Relaxed structures from a DFT study of randomly placed Cu vacancies in Cu3Al (Pmmn); 6.2 per 100 lattice sites, or 8% of the Cu sites

They can include metastable forms, forms that only their symmetry keeps from distorting, and reference structures, such as a clean host or a free molecule. Many lattices were held, and may come from another functional. Learned potentials proposed many of the starting structures, and made any amorphous part.

A periodic cell (48 Al and 132 Cu atoms), relaxed in PBEsol with the lattice free:
180
Lattice="-8.2682 -10.6046 -0.035 -8.3199 5.3127 -8.5038 8.2768 -5.3418 -8.4775" pbc="T T T"
Cu -4.167 -6.778 -16.165
Cu -0.076 -1.353 -16.226
Al -6.319 -8.028 -15.681
Al -2.195 -2.72 -15.69
Al -4.164 -5.218 -14.223
Al -0.027 -5.309 -14.099
Cu -0.024 -2.663 -14.094
Cu -4.176 -2.647 -14.099
Al -0.038 -0.031 -14.085
Al -4.043 -10.568 -14.036
Cu -4.12 -8.019 -14.01
Cu -8.304 -7.934 -13.903
Cu -6.189 -11.929 -13.553
Cu -6.201 -6.607 -13.639
Cu -2.124 -6.561 -13.587
Cu -6.252 -4.029 -13.617
Cu -2.125 1.307 -13.57
Cu -6.214 -9.326 -13.522
Al -8.369 -5.339 -13.543
Cu -2.109 -3.979 -13.541
Cu -2.137 -1.331 -13.526
Cu 0.016 -6.666 -11.96
Cu -12.396 -6.613 -11.952
Cu -4.175 -6.615 -11.981
Cu -4.205 -3.982 -11.957
Cu -0.035 -4 -11.965
Cu -0.027 -1.378 -11.954
Cu -8.307 -1.237 -11.971
Cu -4.13 -11.923 -11.91
Cu -8.305 -9.408 -11.945
Cu -4.215 -9.326 -11.863
Cu 0.088 -9.28 -11.88
Cu 4.141 -3.901 -11.884
Cu -4.231 -1.346 -11.948
Cu -4.104 1.321 -11.876
Al -2.081 -8.024 -11.575
Cu -10.272 -5.319 -11.561
Cu -2.061 -10.585 -11.476
Al -10.199 -7.879 -11.54
Al -6.358 -7.885 -11.499
Cu 2.125 -5.353 -11.466
Cu -6.303 -5.329 -11.521
Al -6.376 -2.741 -11.49
Cu -6.236 0.055 -11.55
Cu -6.237 -10.667 -11.381
Cu -2.102 -5.326 -11.417
Al -2.145 -2.666 -11.385
Al 2.056 -2.698 -11.404
Cu -2.104 -0.058 -11.383
Al -8.301 -5.322 -10.05
Cu -12.424 -7.943 -9.851
Al 4.116 -5.407 -9.871
Al -12.439 -5.29 -9.879
Cu -12.429 -2.671 -9.882
Cu -8.324 -2.647 -9.874
Cu -8.31 2.699 -9.858
Cu 0.041 -13.28 -9.803
Cu -8.287 -7.976 -9.839
Cu -0.032 -7.982 -9.762
Cu -4.151 -7.942 -9.849
Al 0 -5.346 -9.816
Cu -0.037 -2.686 -9.818
Al -8.3 -0.017 -9.813
Al -4.173 -0.037 -9.79
Al -0.007 -10.66 -9.738
Al -4.166 -5.254 -9.733
Cu -4.171 -2.7 -9.686
Al -0.022 -0.051 -9.736
Al -4.164 -10.72 -9.638
Cu 4.126 -2.697 -9.595
Cu -14.509 -6.628 -9.451
Cu 2.059 -9.258 -9.356
Cu -10.347 -6.619 -9.369
Cu -6.294 -4.015 -9.362
Cu -6.241 1.362 -9.406
Cu -2.052 -12.003 -9.297
Cu -10.36 -9.267 -9.345
Cu -2.111 -9.304 -9.315
Cu -6.196 -9.242 -9.345
Cu -2.095 -6.652 -9.305
Cu 2.088 -6.675 -9.285
Cu -6.236 -6.622 -9.322
Cu -10.349 -4.01 -9.346
Cu -2.05 -4.014 -9.271
Cu 2.066 -4.04 -9.275
Cu 6.185 -4.045 -9.29
Cu -10.385 -1.389 -9.279
Cu -6.231 -1.364 -9.328
Cu 2.015 -1.441 -9.276
Cu -2.095 -1.368 -9.21
Cu 4.111 -6.683 -7.754
Cu -8.281 -3.988 -7.757
Cu -8.328 1.364 -7.758
Cu -0.132 -14.573 -7.684
Cu -8.285 -9.287 -7.668
Cu -4.165 -9.235 -7.656
Cu -4.166 -6.684 -7.711
Cu -12.437 -6.606 -7.748
Cu -8.27 -6.597 -7.748
Cu -12.438 -3.989 -7.738
Cu 0.034 -3.961 -7.667
Cu -8.278 -1.372 -7.691
Cu -4.169 1.347 -7.68
Cu -0.015 -9.373 -7.568
Cu 0.036 -6.662 -7.647
Cu -0.017 -1.382 -7.581
Cu -4.161 -1.269 -7.594
Cu -0.122 -11.98 -7.529
Al -2.61 -13.342 -7.284
Cu -6.17 -10.653 -7.34
Cu -2.22 -10.673 -7.268
Cu 2.116 -10.648 -7.28
Cu -14.544 -5.292 -7.252
Cu -10.419 0.037 -7.289
Al 2.133 -8.066 -7.203
Al -2.055 -7.955 -7.177
Al -10.345 -7.934 -7.2
Cu -10.355 -5.322 -7.188
Cu -6.176 -5.281 -7.223
Cu -2.069 -5.329 -7.183
Cu 2.098 -5.314 -7.166
Cu 6.119 -5.35 -7.167
Al -6.079 -2.754 -7.223
Al -2.201 -2.761 -7.157
Cu -6.249 0.038 -7.239
Cu -2.078 0.032 -7.186
Al -6.245 2.684 -7.215
Al -6.239 -8.004 -7.096
Al -10.353 -2.755 -7.084
Al 2.271 -2.68 -7.124
Al -4.122 -5.196 -5.711
Al -4.454 -10.735 -5.608
Cu -12.408 -7.93 -5.594
Cu -8.214 -7.927 -5.559
Al -8.381 -5.208 -5.564
Al 4.018 -5.214 -5.586
Cu -8.349 -2.66 -5.552
Al -7.854 -10.59 -5.515
Cu -4.216 -7.947 -5.549
Al 0.127 -5.234 -5.534
Cu 0.209 -2.677 -5.492
Cu -0.06 -8.045 -5.447
Cu 3.956 -2.698 -5.404
Al -4.085 -0.026 -5.385
Cu -4.084 -2.568 -5.346
Cu -2.162 -11.982 -5.205
Cu -2.204 -9.368 -5.162
Cu -10.258 -9.298 -5.077
Cu 2.05 -6.727 -5.079
Cu -6.204 -6.495 -5.069
Cu -6.232 -1.326 -5.143
Cu -1.88 -1.301 -5.143
Cu -6.201 1.33 -5.063
Cu -10.343 -6.655 -5.04
Cu -2.069 -6.599 -5.039
Cu -2.041 -3.992 -5.013
Cu -6.198 -3.94 -5.034
Cu -8.301 -9.291 -3.464
Cu -4.098 -9.312 -3.505
Cu -4.122 -6.656 -3.473
Cu -8.268 -6.595 -3.468
Cu -4.147 -4.111 -3.404
Cu -0.069 -3.944 -3.403
Al 2.082 -2.653 -3.35
Cu -0.04 -1.32 -3.443
Cu -6.196 -10.615 -3.191
Al -6.197 -8.017 -3.11
Al -1.936 -8.048 -3.022
Al -5.997 -2.533 -2.961
Al -2.298 -2.542 -2.979
Cu -2.173 -0.032 -2.971
Al -10.334 -7.94 -2.93
Cu -6.192 -5.321 -2.884
Cu -2.089 -5.334 -2.879
Al -8.259 -10.586 -1.363
Al -4.114 -5.257 -1.162
Cu -6.184 -9.288 -0.871
Cu -2.042 -3.908 -0.882
Cu -6.172 -6.667 -0.826
Cu -2.113 -1.328 -0.811

A periodic cell (48 Al and 132 Cu atoms), relaxed in PBEsol with the lattice free:
180
Lattice="-12.5071 0.0118 0.0041 0.0125 -10.2127 -8.8548 0.0068 -10.1886 8.827" pbc="T T T"
Cu -6.213 -10.185 -7.494
Cu -10.434 -10.224 -7.379
Cu -2.071 -10.231 -7.406
Cu -8.333 -12.767 -5.889
Cu -4.152 -12.782 -5.887
Al 0.008 -10.292 -5.906
Al -8.324 -10.196 -5.864
Al -4.16 -10.247 -5.938
Cu 0.009 -7.677 -5.888
Cu -8.322 -7.664 -5.848
Cu -4.145 -7.687 -5.845
Cu -6.248 -14.042 -5.175
Cu -2.051 -14.021 -5.157
Cu -10.411 -11.496 -5.168
Cu -6.24 -11.468 -5.199
Cu -2.085 -11.482 -5.178
Cu -2.074 -8.983 -5.161
Cu -10.4 -8.942 -5.161
Cu -6.233 -8.948 -5.216
Cu -6.239 -6.407 -5.168
Cu -10.422 -14.053 -5.147
Cu -10.405 -6.4 -5.125
Cu -2.08 -6.415 -5.133
Cu -8.327 -14.031 -3.702
Cu -4.152 -14.044 -3.7
Cu -0.005 -13.994 -3.735
Cu -8.333 -11.454 -3.699
Cu -4.152 -11.486 -3.731
Cu -0.02 -11.485 -3.735
Cu 0.01 -8.939 -3.697
Cu -12.492 -6.402 -3.673
Cu -8.329 -6.388 -3.678
Cu -4.157 -6.399 -3.692
Cu -10.433 -15.296 -3.008
Cu -6.262 -15.303 -2.99
Cu -2.053 -15.29 -2.989
Al -10.429 -12.754 -2.967
Al -6.249 -12.751 -2.981
Al -2.061 -12.669 -2.96
Cu -10.44 -10.224 -3.004
Cu -6.227 -10.207 -3.031
Al -2.131 -7.774 -2.964
Al -6.252 -7.721 -3.012
Cu -6.25 -5.132 -2.964
Cu -2.075 -5.127 -2.95
Al -10.336 -7.749 -2.905
Cu -10.408 -5.123 -2.936
Al -8.404 -10.086 -1.562
Al -4.108 -10.144 -1.61
Cu -12.486 -17.838 -1.492
Al -8.34 -15.302 -1.546
Al -4.146 -15.273 -1.492
Al 0.011 -15.291 -1.541
Cu -8.334 -12.715 -1.499
Cu -4.149 -12.712 -1.511
Al 0.006 -10.199 -1.483
Cu 0.008 -7.68 -1.477
Cu -4.147 -7.646 -1.479
Al -8.329 -5.095 -1.456
Al -4.16 -5.103 -1.481
Al 0.005 -5.127 -1.477
Cu -12.498 -2.542 -1.464
Cu -8.306 -17.85 -1.445
Cu -4.163 -17.847 -1.448
Cu -12.493 -12.672 -1.435
Cu -8.327 -7.609 -1.437
Cu -8.349 -2.55 -1.449
Cu -4.162 -2.525 -1.408
Cu -10.396 -19.109 -0.75
Cu -2.078 -19.13 -0.751
Cu -2.044 -16.551 -0.776
Cu -10.416 -16.536 -0.797
Cu -6.252 -16.534 -0.785
Cu -6.242 -13.981 -0.754
Cu -2.052 -13.993 -0.751
Cu -10.413 -11.397 -0.756
Cu -6.242 -11.438 -0.779
Cu -6.244 -8.935 -0.815
Cu -2.085 -8.938 -0.751
Cu -10.429 -13.981 -0.737
Cu -2.072 -11.446 -0.747
Cu -10.427 -6.417 -0.705
Cu -6.233 -6.384 -0.735
Cu -2.069 -6.381 -0.713
Cu -10.426 -3.829 -0.705
Cu -6.239 -3.843 -0.721
Cu -2.084 -3.824 -0.722
Cu -10.417 -1.258 -0.724
Cu -6.261 -1.288 -0.739
Cu -2.09 -1.265 -0.746
Cu -12.487 -19.115 0.732
Cu -12.479 -16.569 0.696
Cu -8.326 -16.561 0.696
Cu -4.155 -16.553 0.693
Cu -12.482 -13.992 0.718
Cu -8.337 -13.992 0.698
Cu -4.146 -13.986 0.714
Cu -8.36 -11.431 0.675
Cu -4.14 -11.447 0.707
Cu -8.341 -8.917 0.686
Cu -4.167 -8.919 0.706
Cu -0.003 -8.914 0.673
Cu -4.161 -3.83 0.734
Cu -0.003 -3.818 0.738
Cu -8.323 -1.267 0.747
Cu -0.016 -1.287 0.72
Cu -8.335 -19.119 0.76
Cu -4.136 -19.103 0.752
Cu -12.479 -6.382 0.753
Cu -8.371 -6.392 0.776
Cu -4.154 -6.39 0.751
Cu -8.343 -3.823 0.761
Al -6.235 -17.857 1.37
Cu -10.405 -15.274 1.442
Cu -6.243 -15.289 1.429
Cu -2.061 -15.292 1.437
Al -2.012 -12.707 1.449
Al -10.471 -12.602 1.438
Cu -6.248 -10.189 1.427
Cu -2.041 -10.172 1.442
Al -10.406 -17.825 1.46
Al -2.059 -17.838 1.452
Al -6.247 -12.726 1.453
Al -10.468 -7.781 1.483
Al -6.249 -7.66 1.467
Al -2.042 -7.644 1.524
Cu -10.446 -5.116 1.498
Cu -6.266 -5.106 1.465
Cu -2.044 -5.099 1.488
Al -10.463 -2.55 1.52
Al -6.197 -2.515 1.457
Al -2.108 -2.534 1.472
Al -12.414 -10.132 2.817
Al -12.487 -15.302 2.933
Al -8.325 -15.293 2.924
Al -4.154 -15.301 2.917
Cu -12.474 -12.719 2.945
Cu -8.352 -12.719 2.918
Al -8.376 -10.185 2.883
Al -4.163 -10.182 2.948
Al -4.172 -5.107 2.946
Cu -4.148 -12.731 2.953
Cu -8.355 -7.66 2.983
Cu -4.153 -7.66 2.982
Al -8.338 -5.13 3.021
Al -0.005 -5.075 2.973
Cu -2.038 -11.439 3.648
Cu -10.407 -14.022 3.665
Cu -6.251 -14.03 3.674
Cu -2.059 -14.031 3.666
Cu -6.249 -11.46 3.67
Cu -10.428 -11.438 3.672
Cu -10.407 -8.899 3.716
Cu -6.265 -8.921 3.696
Cu -2.048 -8.911 3.696
Cu -10.458 -6.386 3.679
Cu -6.267 -6.392 3.697
Cu -2.06 -6.361 3.702
Cu -12.486 -14.02 5.148
Cu -8.334 -14.002 5.132
Cu -4.153 -14.01 5.132
Cu -8.331 -11.466 5.139
Cu 0.01 -11.454 5.121
Cu -12.486 -8.859 5.098
Cu -4.145 -11.456 5.168
Cu -8.304 -8.905 5.184
Cu -4.183 -8.914 5.213
Cu -4.176 -6.378 5.173
Al -6.237 -12.759 5.891
Al -10.412 -12.735 5.89
Al -2.075 -12.744 5.876
Cu -10.409 -10.167 5.874
Cu -6.241 -10.207 5.883
Cu -2.071 -10.183 5.871
Al -10.398 -7.576 5.867
Al -6.285 -7.649 5.933
Al -2.033 -7.615 5.872
Al -12.491 -10.156 7.342
Al -8.278 -10.148 7.394
Al -4.231 -10.171 7.475

A periodic cell (48 Al and 132 Cu atoms), relaxed in PBEsol with the lattice free:
180
Lattice="-8.3427 -10.2492 0.001 -8.3288 10.2379 -0.0004 0.0005 0.0009 -13.1754" pbc="T T T"
Cu -12.526 -3.834 -12.454
Cu -4.168 -3.812 -12.459
Cu -12.509 -1.253 -12.45
Cu -4.155 -1.309 -12.503
Cu -4.183 1.247 -12.477
Cu -8.327 3.847 -12.459
Cu -4.177 3.818 -12.456
Cu -8.349 -8.974 -12.437
Cu -8.338 -6.407 -12.435
Cu -8.335 -3.833 -12.422
Cu -8.36 -1.271 -12.449
Cu -12.503 1.283 -12.441
Cu -8.307 1.275 -12.441
Cu -12.492 3.84 -12.448
Cu -8.321 6.418 -12.441
Cu -8.325 8.982 -12.426
Al -14.587 -2.518 -11.82
Cu -14.596 0.007 -11.837
Cu -10.4 0.023 -11.783
Cu -2.113 0 -11.75
Al -14.592 2.527 -11.817
Al -10.405 2.547 -11.803
Cu -10.436 -5.144 -11.731
Cu -6.243 -5.102 -11.721
Al -10.437 -2.561 -11.725
Al -6.248 -2.462 -11.706
Al -2.082 -2.549 -11.737
Al -6.245 2.492 -11.717
Al -2.085 2.548 -11.734
Cu -10.411 5.139 -11.739
Cu -6.251 5.112 -11.742
Al -12.515 0 -10.259
Al -8.278 -0.005 -10.271
Al -4.214 -0.01 -10.269
Al -8.345 -10.235 -10.228
Cu -8.341 -7.695 -10.215
Al -8.343 -5.134 -10.229
Cu -12.525 -2.563 -10.231
Cu -8.319 -2.551 -10.231
Cu -4.18 -2.534 -10.232
Cu -4.182 2.523 -10.232
Cu -12.504 2.569 -10.238
Cu -8.312 2.552 -10.233
Al -12.484 5.131 -10.235
Al -8.331 5.124 -10.223
Al -4.172 5.106 -10.236
Cu -8.321 7.702 -10.207
Cu -10.418 1.28 -9.553
Cu -10.451 -6.448 -9.498
Cu -6.258 -6.39 -9.507
Cu -10.432 -3.858 -9.528
Cu -6.243 -3.867 -9.493
Cu -10.415 -1.278 -9.535
Cu -6.245 -1.292 -9.475
Cu -2.091 -1.252 -9.496
Cu -14.601 -1.244 -9.511
Cu -14.586 1.282 -9.516
Cu -6.25 1.276 -9.488
Cu -2.084 1.252 -9.491
Cu -10.389 3.845 -9.53
Cu -6.247 3.843 -9.5
Cu -10.404 6.441 -9.499
Cu -6.257 6.425 -9.538
Cu -8.327 -3.862 -8.057
Cu -12.525 -1.282 -8.057
Cu -12.528 1.276 -8.06
Cu -12.501 3.834 -8.062
Cu -8.325 -8.992 -8.009
Cu -8.345 -6.436 -8.043
Cu -12.519 -3.853 -8.031
Cu -4.158 -3.827 -8.044
Cu -8.338 -1.297 -8.036
Cu -4.141 -1.277 -8.015
Cu -8.334 1.282 -8.041
Cu -4.146 1.258 -8.019
Cu -8.316 3.841 -7.989
Cu -4.178 3.808 -8.01
Cu -8.344 6.429 -7.994
Cu -8.348 8.999 -8.003
Cu -10.439 0 -7.359
Al -6.254 -7.648 -7.309
Cu -10.421 -5.149 -7.345
Al -6.254 -2.65 -7.298
Al -10.423 -2.576 -7.332
Al -14.61 -2.502 -7.327
Cu -6.243 -0.014 -7.33
Al -10.412 2.555 -7.319
Cu -10.413 5.134 -7.338
Cu -6.263 5.15 -7.33
Al -2.074 -2.421 -7.224
Al -2.077 2.426 -7.247
Al -6.247 2.6 -7.226
Al -8.3 -5.15 -5.881
Al -4.217 -5.146 -5.889
Al -12.555 -0.003 -5.868
Al -4.015 -0.023 -5.85
Cu -8.344 -7.723 -5.83
Cu -12.525 -2.55 -5.844
Cu -8.33 -2.609 -5.835
Cu -4.154 -2.574 -5.833
Al -8.345 -0.018 -5.84
Al -0.144 0.004 -5.808
Cu -12.523 2.547 -5.848
Cu -4.135 2.506 -5.8
Cu -8.312 2.553 -5.785
Al -4.234 5.067 -5.823
Cu -8.37 7.713 -5.755
Al -8.267 5.121 -5.714
Cu -10.419 -6.398 -5.154
Cu -10.402 6.36 -5.158
Cu -6.26 -6.42 -5.088
Cu -10.452 -3.854 -5.139
Cu -6.242 -3.867 -5.1
Cu -14.614 -1.277 -5.149
Cu -10.432 -1.287 -5.142
Cu -6.242 -1.313 -5.133
Cu -6.242 1.216 -5.134
Cu -14.601 1.272 -5.143
Cu -10.439 1.26 -5.119
Cu -10.412 3.818 -5.111
Cu -6.261 6.428 -5.141
Cu -8.333 -6.424 -3.651
Cu -12.553 -3.858 -3.663
Cu -8.332 -3.849 -3.652
Cu -4.136 -3.833 -3.667
Cu -4.137 -1.301 -3.691
Cu -4.159 1.248 -3.68
Cu -4.148 3.809 -3.665
Cu -8.319 -8.973 -3.624
Cu -12.524 -1.306 -3.622
Cu -8.329 -1.316 -3.65
Cu -12.507 1.282 -3.611
Cu -8.339 1.257 -3.625
Cu -12.502 3.818 -3.646
Cu -8.36 3.808 -3.62
Cu -8.304 8.979 -3.62
Cu -2.074 -0.03 -3.081
Cu -6.281 5.079 -3.05
Al -10.336 7.679 -3.052
Cu -10.421 -5.14 -2.962
Cu -14.558 -0.026 -3
Cu -10.431 -0.03 -2.955
Al -2.065 2.499 -3.035
Al -6.251 2.567 -3.046
Cu -10.423 5.133 -2.959
Cu -6.229 -5.109 -2.925
Al -10.44 -2.586 -2.936
Al -6.191 -2.554 -2.881
Cu -6.254 -0.032 -2.94
Al -10.424 2.501 -2.863
Al -6.311 7.659 -2.915
Al -14.581 2.503 -2.828
Al -8.34 -5.12 -1.454
Al -4.166 -5.048 -1.46
Al -4.151 -0.086 -1.505
Cu -4.169 2.528 -1.476
Al -4.175 5.119 -1.482
Al -8.328 5.174 -1.531
Cu -8.316 -7.69 -1.408
Cu -8.342 -2.555 -1.43
Cu -12.554 -2.55 -1.426
Al -16.503 0.004 -1.416
Al -12.562 0.037 -1.415
Al -8.415 0.031 -1.431
Cu -12.493 2.575 -1.399
Cu -8.345 2.559 -1.424
Cu -8.301 7.713 -1.421
Cu -10.441 -6.425 -0.769
Cu -10.459 -1.286 -0.756
Cu -2.047 -1.272 -0.798
Cu -6.25 1.255 -0.757
Cu -2.065 1.26 -0.793
Cu -6.247 3.809 -0.773
Cu -10.398 3.887 -0.755
Cu -10.417 6.445 -0.781
Cu -6.267 6.359 -0.776
Cu -6.25 -6.34 -0.731
Cu -10.421 -3.872 -0.729
Cu -6.242 -3.786 -0.709
Cu -6.258 -1.235 -0.704
